Relaxed surfaces of TaGa (P4/mmm)

Miller indices refer to the conventional cell with roughly a = 2.9 Å, c = 4.1 Å. A slab's termination, or an adsorbate's site, needn't be the most stable one. Unless it was free, the lattice is the bulk crystal's, which may come from another functional.

A (101) slab (4 Ga and 4 Ta atoms), relaxed in RPBE:
8
Lattice="2.863 0 0 0 5.0431 0 0 0 21.9707" pbc="T T F"
Ga 1.431 2.739 7.145
Ta 0 0.215 7.619
Ta 0 3.366 9.734
Ga 1.431 0.893 9.893
Ga 1.431 4.317 12.078
Ta 0 1.844 12.237
Ta 0 4.995 14.352
Ga 1.431 2.471 14.826

A (101) slab with O added as an adsorbate (8 Ga, 1 O and 8 Ta atoms), relaxed in RPBE with the first 8 atoms held:
17
Lattice="-5.726 0 0 -2.863 -5.0431 0 0 0 21.9707" pbc="T T F"
Ga -4.294 -2.304 5.895
Ga -1.431 -2.304 5.895
Ta -5.726 -4.828 6.369
Ta -2.863 -4.828 6.369
Ta -5.726 -1.677 8.484
Ta -2.863 -1.677 8.484
Ga -7.157 -4.15 8.643
Ga -4.294 -4.15 8.643
Ga -1.436 -0.699 10.846
Ga -4.301 -0.742 10.926
Ta -5.742 -3.224 10.961
Ta -2.86 -3.222 10.961
Ta -5.772 -4.846 13.248
Ta -2.848 -4.845 13.247
Ga -1.442 -2.182 13.271
Ga -4.306 -2.33 13.431
O -7.171 -4.052 14.479

A (101) slab with O added as an adsorbate (8 Ga, 1 O and 8 Ta atoms), relaxed in RPBE with the first 8 atoms held:
17
Lattice="-5.726 0 0 -2.863 -5.0431 0 0 0 21.9707" pbc="T T F"
Ga -4.294 -2.304 5.895
Ga -1.431 -2.304 5.895
Ta -5.726 -4.828 6.369
Ta -2.863 -4.828 6.369
Ta -5.726 -1.677 8.484
Ta -2.863 -1.677 8.484
Ga -7.157 -4.15 8.643
Ga -4.294 -4.15 8.643
Ga -4.294 -0.708 10.812
Ga -1.431 -0.716 10.826
Ta -5.733 -3.189 10.991
Ta -2.856 -3.189 10.991
Ta -5.743 -0.182 13.139
Ta -2.846 -0.182 13.139
Ga -4.294 -2.721 13.509
Ga -7.157 -2.998 13.623
O -1.431 -1.174 14.29

A (101) slab (8 Ga and 8 Ta atoms), relaxed in RPBE with the first 8 atoms held:
16
Lattice="-5.726 0 0 -2.863 -5.0431 0 0 0 21.9707" pbc="T T F"
Ga -4.294 -2.304 5.895
Ga -1.431 -2.304 5.895
Ta -5.726 -4.828 6.369
Ta -2.863 -4.828 6.369
Ta -5.726 -1.677 8.484
Ta -2.863 -1.677 8.484
Ga -7.157 -4.15 8.643
Ga -4.294 -4.15 8.643
Ga -4.295 -0.724 10.823
Ga -1.432 -0.724 10.823
Ta -5.726 -3.199 10.992
Ta -2.863 -3.199 10.992
Ta -5.726 -0.074 13.1
Ta -2.863 -0.074 13.1
Ga -7.158 -2.596 13.577
Ga -4.295 -2.596 13.577

A (101) slab with CO added as an adsorbate (1 C, 8 Ga, 1 O and 8 Ta atoms), relaxed in RPBE with the first 8 atoms held:
18
Lattice="-5.726 0 0 -2.863 -5.0431 0 0 0 21.9707" pbc="T T F"
Ga -4.294 -2.304 5.895
Ga -1.431 -2.304 5.895
Ta -5.726 -4.828 6.369
Ta -2.863 -4.828 6.369
Ta -5.726 -1.677 8.484
Ta -2.863 -1.677 8.484
Ga -7.157 -4.15 8.643
Ga -4.294 -4.15 8.643
Ta -5.735 -3.2 10.938
Ta -2.873 -3.237 10.946
Ga -4.296 -0.747 10.874
Ga -1.446 -0.744 10.871
Ta -2.883 -4.953 13.133
Ta -5.752 -4.955 13.269
Ga -4.315 -2.431 13.466
Ga -1.431 -2.411 13.456
C -5.902 -4.821 15.374
O -5.978 -4.784 16.533
